Relaxed structures from a DFT study of these cases:
- Al on In's site with added H near the interface of amorphous Al2O3 on amorphous In3GaZn2O8
- Al on In's site near the interface of amorphous Al2O3 on amorphous In3GaZn2O8

They can include metastable forms and reference structures, such as a clean host or a free molecule. Learned potentials proposed many of the starting structures, and made any amorphous part.

A periodic cell (Al52Ga10HIn30O158Zn20, charge +1), relaxed in r2SCAN:
271
Lattice="11 0 0 0 11 0 0 0 26.1985" pbc="T T T"
O 0.344 10.086 0.225
O 7.55 9.481 0.27
In 8.263 3.512 0.406
In 2.57 3.773 0.648
O 5.568 7.173 0.633
Zn 6.91 0.237 0.804
Zn 3.593 0.368 0.775
O 9.232 5.188 1.026
Ga 5.754 5.285 1.041
In 3.49 7.481 1.093
In 9.406 9.125 1.109
O 5.992 3.205 1.169
O 1.336 7.749 1.166
O 3.877 5.24 1.416
In 0.094 6.055 1.423
Zn 0.07 2.448 1.627
O 9.205 2.248 1.738
O 3.289 9.704 1.741
O 3.324 2.065 1.93
Zn 1.355 9.721 1.967
O 1.064 3.994 2.29
O 9.453 7.506 2.447
O 5.877 0.119 2.457
O 0.888 0.82 2.582
O 8.896 10.529 2.622
Zn 8.471 5.729 2.729
In 5.361 2.133 2.814
O 6.528 5.643 2.776
O 3.96 7.309 3.155
Zn 4.189 5.247 3.397
Ga 10.373 0.119 3.535
Ga 2.367 1.557 3.476
Zn 8.92 2.741 3.561
O 0.598 6.544 3.629
In 4.332 9.486 3.554
O 0.28 9.46 3.659
O 7.202 1.982 3.948
O 9.469 4.525 4.032
O 4.754 3.566 4.239
Ga 10.223 7.758 4.151
O 6.191 8.934 4.223
In 7.316 10.7 4.161
O 3.591 0.401 4.274
In 0.694 4.48 4.328
Zn 2.342 7.171 4.28
In 6.466 6.907 4.591
O 10.104 1.516 4.667
O 2.704 5.335 4.802
O 1.846 2.609 4.911
O 8.577 7.149 5.066
O 2.987 8.753 5.236
Zn 1.22 9.522 5.4
In 6.396 2.867 5.65
O 8.863 10.173 5.645
O 6.889 4.996 5.705
O 10.89 8.118 5.936
Zn 4.343 0.488 6.043
O 6.37 0.477 5.972
In 3.357 3.897 6.047
In 8.998 5.021 6.077
O 0.139 4.86 6.314
O 5.193 6.953 6.28
In 9.225 1.049 6.533
Zn 1.159 1.687 6.5
O 4.592 2.349 6.64
O 8.185 2.954 6.796
In 8.922 8.415 6.905
O 1.188 10.731 6.866
Zn 0.435 6.572 7.093
In 3.907 8.261 7.136
Zn 5.89 5.511 7.328
O 10.677 2.026 7.596
O 4.319 10.309 7.627
O 2.26 2.975 7.681
O 9.402 6.424 7.703
O 1.824 7.793 7.885
In 6.475 10.724 7.959
O 4.225 4.713 8.082
O 7.207 8.738 8.085
Ga 0.956 9.507 8.208
O 8.389 0.559 8.412
H 2.043 3.69 8.364
In 4.108 2.567 8.735
O 10.206 9.164 8.799
O 5.985 1.645 8.878
In 7.715 2.782 8.88
O 6.819 4.845 8.921
In 0.08 3.045 9.29
Zn 8.591 5.638 9.275
O 4.385 8.046 9.278
O 9.239 3.852 9.848
Zn 2.315 7.428 9.804
O 1.817 9.745 9.821
O 1.687 4.085 9.882
In 3.928 10.101 9.852
In 6.586 8.224 10.033
O 3.351 1.139 10.111
In 4.885 5.194 10.082
In 9.293 0.018 10.184
O 6.038 10.285 10.228
Ga 10.209 8.034 10.344
O 8.531 7.221 10.44
O 10.836 1.327 10.478
O 0.589 6.919 10.635
Zn 1.524 0.503 10.671
O 4.778 3.225 10.705
Zn 6.052 1.326 10.863
O 7.967 1.542 10.947
O 3.258 6.255 11.073
O 6.044 6.513 11.2
O 9.875 9.492 11.521
In 1.503 5.141 11.71
Ga 3.531 2.354 11.865
In 9.132 2.882 11.988
O 3.693 9.543 12.009
Zn 7.898 6.362 12.149
O 10.878 3.89 12.336
In 4.484 7.482 12.309
O 2.145 1.169 12.387
O 7.895 4.507 12.569
O 6.227 8.653 12.641
O 5.089 1.327 12.664
O 2.961 3.881 12.752
Zn 5.353 10.364 12.856
O 10.004 1.369 13.329
Ga 9.899 8.943 13.291
O 8.657 7.563 13.49
Ga 0.828 1.413 13.609
In 2.392 9.47 13.639
O 0.596 8.351 13.697
O 0.973 5.611 13.921
O 3.375 7.542 13.991
Al 10.975 4.199 14.065
Ga 5.849 2.044 14.224
O 5.627 3.882 14.222
Al 7.47 4.208 14.25
Zn 3.765 4.465 14.343
O 7.67 2.385 14.374
In 7.117 8.568 14.559
O 6.279 10.543 14.629
O 1.24 10.923 14.609
O 0.933 2.874 14.712
O 9.36 9.9 14.803
O 9.436 4.502 14.892
Al 0.748 7.033 14.872
In 9.119 1.061 15.223
O 7.252 5.678 15.318
O 3.045 9.394 15.703
O 10.196 7.22 15.79
Al 3.613 7.639 15.835
O 5.198 1.588 15.933
O 4.026 5.768 15.863
Al 8.963 5.932 15.871
O 5.608 7.693 15.904
O 1.89 6.874 16.178
Al 6.094 0.08 16.294
O 2.98 3.534 16.262
Al 9.762 8.921 16.281
Al 1.796 10.516 16.288
Al 5.748 5.859 16.36
Al 1.199 2.644 16.478
O 8.062 8.478 16.597
O 10.361 2.069 16.669
Al 2.342 5.198 16.685
O 7.781 0.41 16.773
O 2.027 1.148 16.883
O 0.255 9.702 16.943
Al 4.504 2.893 16.965
O 0.62 4.31 17.032
O 5.714 4.191 17.202
Al 9.764 3.572 17.417
O 5.467 9.844 17.373
O 8.868 5.143 17.454
Al 6.525 8.278 17.47
O 8.015 2.882 17.824
O 3.825 7.753 17.842
O 6.604 6.419 17.937
Al 7.25 4.467 18.088
O 2.563 10.259 18.208
Al 7.885 1.228 18.344
Al 4.062 9.405 18.34
O 2.525 5.312 18.437
O 4.175 2.053 18.458
Al 2.511 1.144 18.718
Al 0.803 9.624 18.684
O 1.401 2.587 18.825
Al 2.69 6.969 18.949
Al 1.092 4.384 19.094
O 6.433 0.614 19.158
O 10.161 3.501 19.201
O 1.306 8.004 19.163
O 6.799 8.565 19.229
O 10.131 9.103 19.297
O 9.303 0.891 19.359
O 0.011 5.76 19.453
O 0.765 0.22 19.567
Al 10.86 1.864 19.556
Al 7.188 6.83 19.674
O 7.48 4.766 19.847
Al 10.64 7.449 19.919
Al 5.045 1.57 19.969
Al 9.407 5.053 19.983
O 8.897 6.825 20.035
O 4.502 9.383 20.132
Al 6.35 10.015 20.286
Al 9.451 10.369 20.274
O 3.324 0.899 20.403
O 3.407 6.801 20.547
O 1.817 4.335 20.906
O 5.907 6.42 20.858
O 5.888 2.864 20.962
O 7.939 10.238 21.073
O 0.411 1.922 21.292
Al 6.107 4.668 21.313
Al 4.8 7.792 21.291
O 5.539 0.394 21.39
Al 0.925 0.207 21.476
Al 3.765 10.502 21.488
O 0.126 7.443 21.634
O 2.048 9.842 21.557
O 9.806 4.656 21.661
Al 2.919 5.522 21.65
O 10.378 10.429 21.753
O 6.138 8.812 21.965
Al 1.352 3.116 22.096
O 4.341 4.601 22.212
Al 6.472 1.708 22.296
Al 1.672 8.172 22.401
Al 0.091 5.776 22.55
O 3.602 8.292 22.583
O 8.139 2.288 22.691
Al 7.527 9.587 22.66
O 7.156 4.865 22.825
O 1.87 6.327 22.818
O 2.744 2.426 23.006
Al 8.775 4.066 22.974
O 0.63 4.066 23.345
O 3.953 10.925 23.306
O 0.988 0.43 23.449
Al 10.418 10.012 23.448
Al 4.119 3.42 23.518
O 8.945 8.912 23.488
O 7.011 0.097 23.583
O 5.562 2.401 23.692
O 9.834 5.91 23.818
Al 2.624 0.876 23.888
O 0.709 8.815 23.875
O 4.976 6.444 24.1
Al 6.525 5.767 24.237
Al 4.115 7.917 24.212
Al 8.488 1.472 24.26
Al 9.225 7.395 24.444
Al 5.384 10.811 24.357
O 9.801 0.325 24.587
O 9.309 3.37 24.602
O 5.363 9.105 24.824
O 7.527 7.115 24.855
Al 0.035 3.882 24.969
O 3.99 3.405 25.305
Al 0.501 0.628 25.372
O 2.791 8.067 25.35
O 2.323 0.655 25.569
Al 5.669 2.605 25.6
O 6.572 4.6 25.575
Al 0.993 8.426 25.636
O 7.436 1.788 25.67
O 5.167 0.774 25.841
O 10.234 7.787 25.836
Al 6.529 8.22 25.833
O 0.422 2.355 25.867
O 0.998 4.97 25.985

A periodic cell (Al52Ga10HIn30O158Zn20, charge -1), relaxed in r2SCAN:
271
Lattice="11 0 0 0 11 0 0 0 26.1985" pbc="T T T"
O 0.33 10.075 0.214
O 7.545 9.47 0.258
In 8.218 3.517 0.397
O 5.508 7.159 0.601
In 2.528 3.703 0.66
Zn 3.591 0.306 0.769
Zn 6.945 0.254 0.784
O 9.212 5.197 0.934
Ga 5.696 5.263 1.036
O 5.949 3.179 1.143
In 3.436 7.446 1.114
In 9.398 9.102 1.117
O 1.291 7.736 1.155
O 3.821 5.201 1.41
In 0.079 6.014 1.421
O 9.141 2.198 1.669
Zn 0.022 2.274 1.666
O 3.254 9.655 1.752
O 3.264 1.992 1.91
Zn 1.308 9.714 2.01
O 1.002 3.877 2.254
O 5.871 0.105 2.389
O 9.472 7.457 2.413
O 8.895 10.488 2.629
O 0.842 0.691 2.662
O 6.51 5.643 2.723
Zn 8.438 5.72 2.653
In 5.311 2.089 2.792
O 3.932 7.235 3.168
Zn 4.123 5.172 3.418
Ga 2.337 1.487 3.494
Zn 8.861 2.694 3.501
O 0.603 6.449 3.585
In 4.279 9.429 3.58
O 0.271 9.335 3.724
Ga 10.297 10.954 3.74
O 7.149 1.948 3.931
O 9.387 4.501 3.922
In 7.275 10.697 4.138
O 4.712 3.511 4.188
Ga 10.234 7.649 4.152
O 6.178 8.918 4.15
O 3.64 0.386 4.253
In 0.633 4.368 4.28
Zn 2.328 7.096 4.342
O 10.053 1.538 4.614
In 6.438 6.895 4.555
O 2.651 5.258 4.826
O 1.797 2.541 4.901
O 8.553 7.151 5.017
O 3.012 8.703 5.238
Zn 1.215 9.337 5.511
O 8.995 10.187 5.507
In 6.324 2.862 5.625
O 6.819 4.986 5.637
O 6.396 0.447 5.989
Zn 4.352 0.489 6.047
In 8.918 4.985 5.992
O 10.916 7.907 5.973
In 3.165 3.875 6.192
O 0.001 4.721 6.202
O 5.26 7.003 6.301
In 9.209 1.08 6.499
Zn 1.189 1.596 6.561
O 4.537 2.361 6.606
O 8.137 2.962 6.739
O 1.094 10.669 6.844
In 8.954 8.414 6.884
Zn 0.331 6.35 7.219
In 3.999 8.3 7.204
Zn 5.901 5.501 7.309
O 10.646 1.993 7.605
O 9.294 6.391 7.628
O 4.32 10.355 7.645
O 2.159 2.848 7.748
O 1.997 8.01 7.902
O 4.205 4.736 8.048
In 6.453 10.793 8.047
O 7.289 8.826 8.08
Ga 1.015 9.566 8.308
O 8.405 0.57 8.382
H 1.142 5.602 8.484
In 4.046 2.572 8.711
O 10.24 9.148 8.819
O 6.008 1.773 8.863
In 7.834 2.812 8.862
O 6.85 4.846 8.91
In 0.421 3.189 9.076
Zn 8.628 5.656 9.274
O 4.602 8.091 9.318
Zn 1.988 6.831 9.462
O 9.465 3.928 9.722
O 1.748 9.907 9.932
In 3.884 10.087 9.896
In 4.908 5.227 10.032
O 3.352 1.144 10.062
In 6.633 8.285 10.052
In 9.356 0.126 10.155
O 6.04 10.359 10.245
Ga 10.187 8.095 10.395
O 10.824 1.528 10.465
O 1.868 3.748 10.453
O 8.525 7.238 10.454
Zn 1.508 0.661 10.676
O 4.715 3.284 10.717
O 0.496 6.921 10.789
Zn 5.991 1.541 10.874
O 7.992 1.689 10.865
O 3.186 6.286 10.915
O 6.05 6.467 11.23
O 9.844 9.564 11.546
Ga 3.103 2.786 11.58
In 9.331 2.936 11.826
In 1.461 5.312 11.93
O 3.723 9.571 12.024
Zn 7.893 6.34 12.155
In 4.432 7.508 12.163
O 2.165 1.368 12.375
O 10.871 4.029 12.514
O 6.243 8.624 12.576
O 5.319 1.275 12.684
O 8.056 4.513 12.674
Zn 5.498 10.387 12.752
O 2.975 4.133 12.858
O 10.053 1.415 13.331
Ga 9.915 8.976 13.309
O 8.69 7.573 13.505
Ga 0.875 1.466 13.628
In 2.437 9.453 13.623
O 0.607 8.37 13.761
O 3.431 7.521 13.954
O 0.94 5.647 14.115
Ga 5.907 2.055 14.203
Al 10.969 4.216 14.242
O 5.71 3.903 14.272
Al 7.542 4.192 14.322
Zn 3.898 4.541 14.369
O 7.713 2.4 14.52
In 7.092 8.508 14.519
O 1.315 10.942 14.569
O 6.329 10.448 14.657
O 0.953 2.876 14.797
O 9.404 9.93 14.83
Al 0.747 7.101 14.988
In 9.18 1.077 15.228
O 9.489 4.452 15.219
O 7.3 5.686 15.386
O 3.072 9.383 15.698
Al 3.651 7.643 15.813
O 5.253 1.576 15.931
O 4.052 5.78 15.903
O 10.213 7.26 15.898
O 5.621 7.684 15.912
Al 8.956 6.007 16.028
O 1.942 6.922 16.239
Al 6.15 0.065 16.274
O 3.011 3.538 16.319
Al 9.751 8.97 16.312
Al 1.828 10.521 16.252
Al 5.769 5.857 16.395
Al 1.253 2.648 16.56
O 8.073 8.435 16.607
O 10.408 2.052 16.741
Al 2.377 5.21 16.689
O 7.834 0.383 16.79
O 2.085 1.132 16.873
O 0.283 9.731 16.93
Al 4.539 2.87 16.956
O 0.65 4.349 17.041
O 5.722 4.192 17.237
Al 9.774 3.628 17.315
O 5.493 9.856 17.381
Al 6.527 8.287 17.473
O 8.877 5.21 17.616
O 8.034 2.906 17.788
O 3.871 7.76 17.866
O 6.593 6.432 17.965
Al 7.249 4.462 18.126
O 2.588 10.257 18.219
Al 7.908 1.252 18.324
Al 4.087 9.413 18.338
O 2.539 5.327 18.449
O 4.202 2.038 18.455
Al 2.539 1.138 18.706
Al 0.825 9.642 18.665
O 1.429 2.597 18.76
Al 2.697 6.989 18.937
O 10.195 3.526 19.146
Al 1.079 4.404 19.058
O 6.461 0.64 19.159
O 1.312 8.026 19.161
O 6.806 8.582 19.234
O 10.133 9.126 19.266
O 9.307 0.913 19.36
O 0.024 5.795 19.442
O 0.777 0.238 19.536
Al 10.867 1.882 19.488
Al 7.183 6.85 19.688
O 7.464 4.765 19.877
Al 9.411 5.07 19.911
Al 10.638 7.473 19.906
Al 5.061 1.581 19.967
O 8.894 6.845 20.032
O 4.509 9.397 20.136
Al 6.355 10.034 20.276
Al 9.449 10.385 20.256
O 3.323 0.92 20.403
O 3.396 6.82 20.55
O 1.8 4.339 20.891
O 5.899 6.433 20.865
O 5.884 2.871 20.966
O 7.943 10.241 21.067
O 0.411 1.937 21.241
Al 6.107 4.675 21.312
Al 4.79 7.803 21.301
Al 0.926 0.226 21.448
O 5.542 0.403 21.376
O 2.046 9.853 21.536
Al 3.763 10.519 21.473
O 9.807 4.666 21.606
Al 2.903 5.526 21.631
O 0.112 7.471 21.624
O 10.384 10.435 21.729
O 6.13 8.819 21.969
Al 1.325 3.126 22.081
O 4.323 4.605 22.195
Al 6.475 1.713 22.302
Al 1.665 8.185 22.389
Al 0.065 5.785 22.512
O 3.584 8.296 22.591
O 8.138 2.313 22.679
Al 7.517 9.601 22.653
O 7.147 4.879 22.824
O 1.842 6.324 22.796
O 2.722 2.441 22.993
Al 8.793 4.128 22.964
O 0.588 4.062 23.338
O 3.947 10.937 23.283
O 0.984 0.452 23.418
Al 10.407 10.014 23.423
Al 4.099 3.43 23.508
O 8.935 8.915 23.466
O 6.984 0.1 23.558
O 5.544 2.415 23.677
O 9.757 5.908 23.748
Al 2.618 0.886 23.872
O 0.709 8.835 23.861
O 4.948 6.436 24.067
Al 6.498 5.769 24.234
Al 4.091 7.907 24.221
Al 8.524 1.535 24.253
Al 5.371 10.802 24.341
Al 9.188 7.394 24.424
O 9.799 0.334 24.558
O 9.31 3.361 24.59
O 7.493 7.124 24.846
O 5.337 9.101 24.821
Al 0.037 3.838 24.982
O 3.953 3.386 25.292
Al 0.503 0.599 25.357
O 2.763 8.044 25.35
O 2.323 0.611 25.546
O 7.417 1.792 25.63
Al 5.635 2.586 25.584
O 6.534 4.603 25.566
Al 0.97 8.424 25.632
O 5.144 0.765 25.815
O 10.213 7.788 25.794
Al 6.498 8.22 25.843
O 0.426 2.316 25.877
O 0.99 4.946 25.975

A periodic cell (Al52Ga10HIn30O158Zn20, charge -1), relaxed in r2SCAN:
271
Lattice="11 0 0 0 11 0 0 0 26.1985" pbc="T T T"
O 7.56 9.461 0.224
O 0.341 10.062 0.197
In 8.22 3.519 0.393
In 2.555 3.711 0.634
O 5.513 7.157 0.582
Zn 6.991 0.237 0.794
Zn 3.604 0.302 0.766
O 9.236 5.19 0.919
Ga 5.711 5.266 1.042
O 5.987 3.174 1.112
In 3.453 7.44 1.123
O 1.304 7.725 1.15
In 9.405 9.087 1.092
O 3.836 5.202 1.403
In 0.103 5.996 1.418
Zn 0.03 2.345 1.619
O 9.155 2.204 1.667
O 3.266 9.648 1.747
O 3.274 1.996 1.88
Zn 1.326 9.703 1.98
O 1.018 3.926 2.217
O 5.873 0.063 2.375
O 9.469 7.461 2.398
O 0.855 0.736 2.567
Zn 8.449 5.726 2.64
O 8.857 10.491 2.578
In 5.354 2.052 2.733
O 6.533 5.671 2.709
O 3.944 7.223 3.182
Zn 4.087 5.115 3.429
Ga 10.322 0.043 3.548
Ga 2.342 1.528 3.473
Zn 8.833 2.7 3.501
O 0.59 6.453 3.587
In 4.257 9.441 3.599
O 0.236 9.391 3.666
O 7.158 1.911 3.948
O 9.382 4.495 3.902
O 4.809 3.489 4.051
Ga 10.216 7.666 4.127
O 6.137 8.921 4.222
In 7.247 10.696 4.168
O 3.578 0.379 4.261
In 0.632 4.347 4.259
Zn 2.327 7.063 4.335
O 10.017 1.493 4.584
In 6.383 6.882 4.566
O 1.711 2.54 4.849
O 2.655 5.214 4.818
O 8.533 7.13 5.009
O 2.941 8.703 5.212
Zn 1.165 9.426 5.44
In 6.218 2.907 5.589
O 8.837 10.159 5.591
O 6.805 5.024 5.674
O 10.895 7.973 5.917
O 6.261 0.516 5.979
In 8.911 4.985 5.978
Zn 4.238 0.654 6.069
O 10.972 4.709 6.177
O 5.138 6.952 6.311
In 9.154 1.072 6.46
Zn 1.139 1.648 6.486
O 4.372 2.571 6.566
In 2.858 4.274 6.617
O 8.071 2.952 6.702
O 1.114 10.707 6.829
In 8.926 8.388 6.857
Zn 0.443 6.411 7.097
In 3.908 8.337 7.146
Zn 5.888 5.509 7.353
O 10.591 1.982 7.561
O 9.416 6.407 7.64
O 4.264 10.391 7.633
H 1.801 5.581 7.662
O 2.09 2.76 7.837
O 1.892 7.998 7.904
O 7.207 8.76 8.015
In 6.424 10.77 7.972
O 4.256 4.734 8.215
Ga 0.974 9.6 8.267
O 8.352 0.56 8.359
In 4.04 2.539 8.694
In 7.811 2.79 8.819
O 10.204 9.215 8.818
O 5.975 1.736 8.864
O 6.885 4.846 8.932
In 0.383 3.034 9.134
Zn 8.687 5.623 9.242
O 4.439 8.104 9.294
O 9.464 3.867 9.716
Zn 2.327 7.446 9.743
O 1.792 9.776 9.918
In 3.938 10.148 9.892
In 6.598 8.227 9.961
In 9.301 0.069 10.12
O 3.293 1.139 10.072
In 4.933 5.177 10.148
O 6.077 10.289 10.201
Ga 10.212 8.078 10.344
O 1.863 3.735 10.427
O 8.553 7.223 10.415
O 10.83 1.398 10.455
O 0.585 6.931 10.627
Zn 1.493 0.514 10.727
O 4.709 3.228 10.752
Zn 6 1.572 10.888
O 7.983 1.663 10.852
O 3.25 6.318 11.049
O 6.078 6.521 11.206
O 9.872 9.534 11.527
Ga 3.061 2.743 11.566
In 9.284 2.928 11.828
In 1.47 5.311 11.844
O 3.747 9.571 12.031
Zn 7.936 6.366 12.132
In 4.502 7.522 12.275
O 2.138 1.317 12.378
O 10.859 4.029 12.438
O 8.002 4.516 12.611
O 6.272 8.624 12.646
O 5.331 1.257 12.688
O 2.943 4.091 12.846
Zn 5.527 10.382 12.793
O 10.032 1.417 13.324
Ga 9.93 8.972 13.293
O 8.718 7.563 13.502
Ga 0.849 1.457 13.63
In 2.457 9.486 13.642
O 0.631 8.388 13.736
O 0.938 5.667 14.037
O 3.422 7.547 13.996
Ga 5.901 2.071 14.201
O 5.701 3.918 14.249
Al 10.972 4.233 14.163
Al 7.55 4.214 14.286
Zn 3.871 4.522 14.356
O 7.708 2.419 14.498
In 7.142 8.521 14.558
O 1.304 10.951 14.591
O 6.356 10.461 14.676
O 0.944 2.897 14.76
O 9.407 9.923 14.819
Al 0.762 7.101 14.949
O 9.47 4.491 15.079
In 9.155 1.079 15.219
O 7.295 5.706 15.355
O 3.073 9.401 15.719
Al 3.649 7.652 15.839
O 5.249 1.584 15.927
O 4.053 5.78 15.895
O 10.223 7.261 15.866
O 5.627 7.691 15.924
Al 8.976 5.99 15.965
O 1.933 6.91 16.224
Al 6.149 0.076 16.288
O 3.008 3.54 16.3
Al 9.769 8.965 16.306
Al 1.824 10.532 16.273
Al 5.774 5.862 16.377
Al 1.24 2.657 16.519
O 8.086 8.456 16.617
O 10.401 2.065 16.707
Al 2.379 5.211 16.686
O 7.836 0.395 16.794
O 2.07 1.151 16.88
O 0.284 9.734 16.941
Al 4.539 2.879 16.953
O 0.646 4.34 17.039
O 5.731 4.194 17.218
Al 9.779 3.607 17.36
O 5.495 9.858 17.387
O 8.887 5.189 17.549
Al 6.535 8.287 17.475
O 8.038 2.903 17.804
O 3.859 7.764 17.859
O 6.609 6.425 17.956
Al 7.259 4.471 18.106
O 2.586 10.269 18.22
Al 7.911 1.25 18.335
Al 4.084 9.419 18.337
O 2.544 5.325 18.444
O 4.203 2.05 18.453
Al 2.539 1.152 18.711
Al 0.828 9.643 18.677
O 1.427 2.6 18.792
Al 2.7 6.986 18.941
Al 1.091 4.401 19.066
O 6.462 0.634 19.153
O 10.192 3.52 19.164
O 1.317 8.023 19.159
O 6.811 8.573 19.233
O 10.14 9.122 19.274
O 9.315 0.913 19.364
O 0.026 5.787 19.435
Al 10.875 1.88 19.518
O 0.777 0.237 19.551
Al 7.191 6.842 19.682
O 7.482 4.768 19.86
Al 9.418 5.067 19.93
Al 10.645 7.467 19.905
Al 5.067 1.577 19.964
O 8.903 6.84 20.027
O 4.512 9.392 20.131
Al 6.358 10.025 20.276
Al 9.459 10.384 20.261
O 3.332 0.918 20.4
O 3.405 6.815 20.547
O 1.809 4.343 20.892
O 5.906 6.423 20.855
O 5.904 2.863 20.957
O 7.949 10.239 21.061
O 0.414 1.934 21.262
Al 6.116 4.666 21.305
Al 4.8 7.795 21.3
O 5.548 0.396 21.369
Al 0.931 0.222 21.465
O 2.052 9.848 21.529
Al 3.769 10.513 21.471
O 9.819 4.661 21.612
Al 2.917 5.524 21.634
O 0.125 7.459 21.62
O 10.388 10.432 21.736
O 6.143 8.812 21.955
Al 1.343 3.125 22.081
O 4.337 4.593 22.181
Al 6.494 1.696 22.297
Al 1.676 8.182 22.385
Al 0.082 5.78 22.517
O 3.594 8.301 22.584
Al 7.526 9.594 22.648
O 8.155 2.305 22.671
O 7.158 4.874 22.813
O 1.859 6.326 22.798
O 2.738 2.437 22.989
Al 8.8 4.122 22.962
O 0.606 4.068 23.329
O 3.958 10.935 23.279
O 1.002 0.445 23.414
Al 10.413 10.001 23.427
O 6.99 0.093 23.544
Al 4.12 3.421 23.496
O 8.944 8.906 23.459
O 5.564 2.407 23.666
O 9.77 5.898 23.747
Al 2.634 0.884 23.872
O 0.721 8.827 23.854
O 4.957 6.435 24.034
Al 8.551 1.541 24.25
Al 6.505 5.769 24.221
Al 4.098 7.902 24.214
Al 5.383 10.798 24.338
Al 9.196 7.385 24.418
O 9.815 0.328 24.555
O 9.322 3.358 24.581
O 7.5 7.122 24.829
O 5.344 9.096 24.807
Al 0.048 3.849 24.969
O 3.978 3.383 25.276
O 2.775 8.036 25.348
Al 0.518 0.595 25.354
O 2.335 0.606 25.544
O 7.439 1.78 25.621
Al 5.657 2.573 25.569
O 6.55 4.614 25.556
Al 0.984 8.408 25.623
O 5.159 0.761 25.81
O 0.44 2.32 25.846
O 10.226 7.778 25.78
Al 6.505 8.216 25.827
O 1.013 4.953 25.948
